Relaxed structures: Pm-3n V3Ge(100) on P63/mmc Cr2AlC(0001)

3 cells of V3Ge(100) on 10 of Cr2AlC(0001), with [010] along [1-100]; the film is strained by +3.4% and −0.5% in the plane and −1.0% along its normal. The learned potential PET-MAD placed the film on the substrate, for up to three pairs of terminations. DFT then relaxed up to 6 Å on each side of the interface, with the rest of the substrate held and the rest of the film rigid, and the same atoms of each slab alone.

The interface (20 Al, 20 C, 40 Cr, 15 Ge and 45 V atoms), relaxed in r2SCAN+rVV10:
140
Lattice="0 4.8917 0 -14.1211 0 0 0 0 36" pbc="T T F"
Al -11.302 1.637 6.533
Al -8.477 1.637 6.533
Al -5.653 1.637 6.533
Al -2.829 1.637 6.533
Al -0.005 1.637 6.533
Al -12.714 4.082 6.533
Al -9.89 4.082 6.533
Al -7.065 4.082 6.533
Al -4.241 4.082 6.533
Al -1.417 4.082 6.533
Cr -12.709 0.818 8.708
Cr -9.885 0.818 8.708
Cr -7.061 0.818 8.708
Cr -4.237 0.818 8.708
Cr -1.412 0.818 8.708
Cr -11.297 3.264 8.708
Cr -8.473 3.264 8.708
Cr -5.649 3.264 8.708
Cr -2.824 3.264 8.708
Cr 0 3.264 8.708
C -11.297 0.004 9.766
C -8.473 0.004 9.766
C -5.649 0.004 9.766
C -2.824 0.004 9.766
C 0 0.004 9.766
C -12.709 2.45 9.766
C -9.885 2.45 9.766
C -7.061 2.45 9.766
C -4.236 2.45 9.766
C -1.412 2.45 9.766
Cr -11.296 1.633 10.847
Cr -8.472 1.633 10.847
Cr -5.647 1.633 10.847
Cr -2.823 1.633 10.847
Cr 0.001 1.633 10.847
Cr -12.708 4.079 10.847
Cr -9.884 4.079 10.847
Cr -7.06 4.079 10.847
Cr -4.235 4.079 10.847
Cr -1.411 4.079 10.847
Al -12.712 0.814 12.938
Al -9.89 0.819 12.928
Al -7.06 0.818 12.927
Al -4.231 0.819 12.927
Al -1.408 0.815 12.938
Al -11.303 3.259 12.928
Al -8.473 3.26 12.919
Al -5.647 3.26 12.919
Al -2.817 3.259 12.928
Al 0.001 3.257 12.934
Cr -11.296 1.629 15.03
Cr -8.465 1.638 15.016
Cr -5.655 1.638 15.017
Cr -2.825 1.629 15.03
Cr 0.001 1.617 15.038
Cr -12.703 4.076 15.024
Cr -9.883 4.068 15.003
Cr -7.06 4.064 15.001
Cr -4.238 4.068 15.003
Cr -1.417 4.076 15.023
C -8.456 0.001 16.048
C -5.664 0 16.049
C 0 0.013 16.085
C -12.692 2.431 16.114
C -7.06 2.439 16.099
C -1.428 2.43 16.113
C -9.884 2.463 16.084
C -4.236 2.464 16.085
C -11.288 4.889 16.08
C -2.832 4.889 16.078
Cr -9.865 0.809 17.1
Cr -4.254 0.809 17.099
Cr 0 3.254 17.102
Cr -12.675 0.794 17.197
Cr -7.06 0.793 17.167
Cr -1.447 0.794 17.196
Cr -11.285 3.261 17.183
Cr -8.463 3.265 17.163
Cr -5.658 3.264 17.166
Cr -2.835 3.261 17.183
V -8.241 1.907 19.19
V -5.859 1.9 19.192
V -10.605 1.967 19.17
V -3.496 1.961 19.17
V -12.969 2.149 19.234
V -1.129 2.148 19.23
Ge -9.462 4.375 19.169
Ge -4.638 4.368 19.168
Ge -14.111 4.614 19.172
V -7.05 4.308 19.937
V -11.779 4.517 20.094
V -2.322 4.512 20.095
V -9.419 0.762 21.409
V -4.681 0.76 21.408
V -9.383 3.206 21.443
V -4.716 3.203 21.444
V -14.111 3.272 21.418
V -14.11 0.832 21.474
Ge -11.751 2.029 21.478
Ge -7.05 1.993 21.464
Ge -2.348 2.027 21.476
V -7.05 4.446 22.526
V -11.756 4.466 22.549
V -2.344 4.466 22.549
V -8.257 2.004 23.747
V -5.844 2.003 23.748
V -12.97 2.014 23.761
V -10.538 2.012 23.755
V -3.563 2.013 23.754
V -1.131 2.013 23.761
Ge -14.11 4.459 23.773
Ge -9.397 4.455 23.761
Ge -4.703 4.455 23.761
V -11.756 4.456 24.937
V -7.049 4.456 24.937
V -2.342 4.456 24.937
Ge -11.759 2.01 26.03
Ge -7.052 2.01 26.03
Ge -2.345 2.01 26.03
V -14.113 0.801 26.095
V -9.406 0.801 26.095
V -4.699 0.801 26.095
V -14.113 3.22 26.095
V -9.406 3.22 26.095
V -4.699 3.22 26.095
V -11.758 4.459 27.357
V -7.05 4.459 27.357
V -2.343 4.459 27.357
V -12.887 2.009 28.337
V -10.627 2.012 28.337
V -8.181 2.009 28.337
V -5.92 2.012 28.337
V -3.473 2.009 28.337
V -1.213 2.012 28.337
Ge -14.113 4.458 28.528
Ge -9.406 4.458 28.528
Ge -4.699 4.458 28.528
V -11.76 4.461 29.457
V -7.053 4.461 29.457
V -2.346 4.461 29.457

The strained slab of Pm-3n V3Ge(100) alone (15 Ge and 45 V atoms), relaxed in r2SCAN+rVV10:
60
Lattice="0 4.8917 0 -14.1211 0 0 0 0 24" pbc="T T F"
Ge -14.11 4.446 6.775
Ge -9.403 4.447 6.775
Ge -4.696 4.447 6.774
V -12.795 2 6.903
V -10.717 2 6.904
V -8.093 2.001 6.905
V -6.005 2 6.904
V -3.389 2 6.905
V -1.295 2 6.906
V -11.756 4.447 7.794
V -7.049 4.447 7.793
V -2.342 4.447 7.792
V -14.11 0.759 9.115
V -9.402 0.759 9.116
V -4.695 0.76 9.115
V -14.11 3.241 9.115
V -9.402 3.241 9.115
V -4.695 3.241 9.115
Ge -11.756 2.001 9.209
Ge -7.049 2 9.208
Ge -2.342 2.001 9.207
V -11.756 4.446 10.273
V -7.05 4.446 10.272
V -2.342 4.446 10.272
V -12.966 2.001 11.467
V -10.547 2 11.468
V -8.258 2.001 11.467
V -5.84 2 11.467
V -3.551 2.001 11.466
V -1.134 2 11.467
Ge -14.109 4.446 11.464
Ge -9.402 4.446 11.464
Ge -4.695 4.446 11.464
V -11.755 4.446 12.648
V -7.048 4.446 12.648
V -2.341 4.446 12.648
Ge -11.758 2 13.741
Ge -7.051 2 13.741
Ge -2.344 2 13.741
V -14.111 0.791 13.806
V -9.404 0.791 13.806
V -4.697 0.791 13.806
V -14.112 3.21 13.806
V -9.405 3.21 13.806
V -4.698 3.21 13.806
V -11.756 4.448 15.068
V -7.049 4.448 15.068
V -2.342 4.448 15.068
V -12.886 1.999 16.048
V -10.626 2.001 16.047
V -8.179 1.999 16.048
V -5.919 2.001 16.047
V -3.472 1.999 16.048
V -1.212 2.001 16.047
Ge -14.112 4.447 16.239
Ge -9.405 4.447 16.239
Ge -4.697 4.447 16.239
V -11.759 4.45 17.168
V -7.052 4.45 17.168
V -2.345 4.45 17.168

The interface (20 Al, 20 C, 40 Cr, 15 Ge and 45 V atoms), relaxed in r2SCAN+rVV10:
140
Lattice="0 4.8917 0 -14.1211 0 0 0 0 35.84" pbc="T T F"
Al -11.302 1.637 6.69
Al -8.477 1.637 6.69
Al -5.653 1.637 6.69
Al -2.829 1.637 6.69
Al -0.005 1.637 6.69
Al -12.714 4.082 6.69
Al -9.89 4.082 6.69
Al -7.065 4.082 6.69
Al -4.241 4.082 6.69
Al -1.417 4.082 6.69
Cr -12.709 0.818 8.866
Cr -9.885 0.818 8.866
Cr -7.061 0.818 8.866
Cr -4.237 0.818 8.866
Cr -1.412 0.818 8.866
Cr -11.297 3.264 8.866
Cr -8.473 3.264 8.866
Cr -5.649 3.264 8.866
Cr -2.824 3.264 8.866
Cr 0 3.264 8.866
C -11.297 0.004 9.924
C -8.473 0.004 9.924
C -5.649 0.004 9.924
C -2.824 0.004 9.924
C 0 0.004 9.924
C -12.709 2.45 9.924
C -9.885 2.45 9.924
C -7.061 2.45 9.924
C -4.236 2.45 9.924
C -1.412 2.45 9.924
Cr -11.296 1.633 11.005
Cr -8.472 1.633 11.005
Cr -5.647 1.633 11.005
Cr -2.823 1.633 11.005
Cr 0.001 1.633 11.005
Cr -12.708 4.079 11.005
Cr -9.884 4.079 11.005
Cr -7.06 4.079 11.005
Cr -4.235 4.079 11.005
Cr -1.411 4.079 11.005
Al -1.411 0.851 13.046
Al -12.67 0.797 13.084
Al -9.906 0.821 13.098
Al -7.037 0.821 13.1
Al -4.274 0.797 13.085
Al -11.29 3.239 13.09
Al -5.654 3.239 13.092
Al -14.072 3.269 13.056
Al -8.471 3.298 13.096
Al -2.873 3.269 13.056
Cr -1.411 4.043 15.031
Cr -14.07 1.665 15.093
Cr -8.472 1.67 15.119
Cr -2.874 1.665 15.094
Cr -12.656 4.048 15.225
Cr -4.289 4.049 15.229
Cr -9.976 4.098 15.218
Cr -6.966 4.097 15.221
Cr -11.317 1.625 15.264
Cr -5.626 1.623 15.269
C -1.411 2.492 16.115
C -14.117 4.834 16.09
C -2.825 4.835 16.091
C -8.472 4.852 16.117
C -12.741 2.434 16.326
C -4.201 2.435 16.328
C -9.916 2.519 16.281
C -7.029 2.518 16.284
C -11.326 0.026 16.422
C -5.618 0.027 16.43
Cr -1.41 0.811 16.952
Cr -9.724 0.894 17.242
Cr -7.223 0.894 17.247
Cr -12.902 0.77 17.348
Cr -8.474 3.3 17.3
Cr -4.037 0.773 17.351
Cr -2.759 3.253 17.365
Cr -0.06 3.252 17.364
Cr -11.394 3.228 17.476
Cr -5.552 3.227 17.478
V -10.89 0.573 18.922
V -6.043 0.578 18.922
V -1.405 0.617 18.918
V -8.462 1.861 19.696
V -8.464 4.306 19.652
V -13.175 1.888 19.779
V -3.755 1.888 19.777
Ge -1.404 3.1 19.772
V -13.161 4.34 19.761
V -3.767 4.342 19.761
Ge -10.815 3.054 19.914
Ge -6.111 3.061 19.919
V -10.842 0.664 21.022
V -6.087 0.667 21.021
V -1.404 0.734 20.987
Ge -8.465 0.63 22.125
Ge -13.184 0.649 22.16
Ge -3.745 0.65 22.16
V -12.038 3.096 22.19
V -9.608 3.073 22.173
V -7.321 3.074 22.173
V -4.891 3.097 22.193
V -2.592 3.094 22.151
V -0.216 3.094 22.153
V -10.812 0.631 23.336
V -6.118 0.632 23.337
V -1.404 0.627 23.366
V -13.171 1.864 24.502
V -8.464 1.864 24.502
V -3.757 1.864 24.502
Ge -10.817 3.084 24.502
Ge -6.11 3.084 24.502
Ge -1.403 3.084 24.502
V -13.172 4.303 24.503
V -8.465 4.303 24.503
V -3.758 4.303 24.503
V -10.815 0.64 25.653
V -6.108 0.64 25.653
V -1.401 0.64 25.653
Ge -13.169 0.637 26.77
Ge -8.462 0.637 26.77
Ge -3.755 0.637 26.77
V -12.021 3.084 26.833
V -9.611 3.083 26.837
V -7.314 3.084 26.833
V -4.904 3.083 26.837
V -2.607 3.084 26.833
V -0.197 3.083 26.837
V -10.816 0.644 28.136
V -6.109 0.644 28.136
V -1.402 0.644 28.136
V -13.176 1.796 29.037
V -8.469 1.796 29.037
V -3.762 1.796 29.037
V -13.175 4.376 29.038
V -8.468 4.376 29.038
V -3.761 4.376 29.038
Ge -10.82 3.088 29.151
Ge -6.113 3.088 29.151
Ge -1.406 3.088 29.151

The strained slab of Pm-3n V3Ge(100) alone (15 Ge and 45 V atoms), relaxed in r2SCAN+rVV10:
60
Lattice="0 4.8917 0 -14.1211 0 0 0 0 24" pbc="T T F"
V -10.814 0.605 6.803
V -6.107 0.605 6.803
V -1.4 0.605 6.803
Ge -10.814 3.051 7.744
Ge -6.107 3.051 7.744
Ge -1.4 3.051 7.744
V -13.167 1.804 7.947
V -8.46 1.804 7.947
V -3.753 1.804 7.947
V -13.167 4.299 7.947
V -8.46 4.299 7.947
V -3.753 4.299 7.947
V -10.814 0.606 8.896
V -6.107 0.606 8.896
V -1.4 0.606 8.896
Ge -13.168 0.606 10.234
Ge -8.461 0.606 10.234
Ge -3.754 0.606 10.234
V -12.021 3.052 10.152
V -9.607 3.052 10.153
V -7.314 3.052 10.152
V -4.9 3.052 10.153
V -2.607 3.052 10.152
V -0.193 3.052 10.153
V -10.814 0.606 11.384
V -6.107 0.606 11.384
V -1.4 0.606 11.384
V -13.168 1.832 12.512
V -8.46 1.832 12.512
V -3.754 1.832 12.512
Ge -10.814 3.052 12.512
Ge -6.107 3.052 12.512
Ge -1.4 3.052 12.512
V -13.168 4.271 12.513
V -8.461 4.271 12.513
V -3.754 4.271 12.513
V -10.812 0.608 13.663
V -6.104 0.608 13.663
V -1.397 0.608 13.663
Ge -13.166 0.605 14.78
Ge -8.459 0.605 14.78
Ge -3.752 0.605 14.78
V -12.017 3.053 14.843
V -9.608 3.051 14.847
V -7.31 3.053 14.843
V -4.901 3.051 14.847
V -2.603 3.053 14.843
V -0.194 3.051 14.847
V -10.813 0.612 16.147
V -6.106 0.612 16.147
V -1.399 0.612 16.147
V -13.172 1.764 17.047
V -8.465 1.764 17.047
V -3.758 1.764 17.047
V -13.171 4.344 17.048
V -8.464 4.344 17.048
V -3.757 4.344 17.048
Ge -10.817 3.056 17.161
Ge -6.11 3.056 17.161
Ge -1.403 3.056 17.161
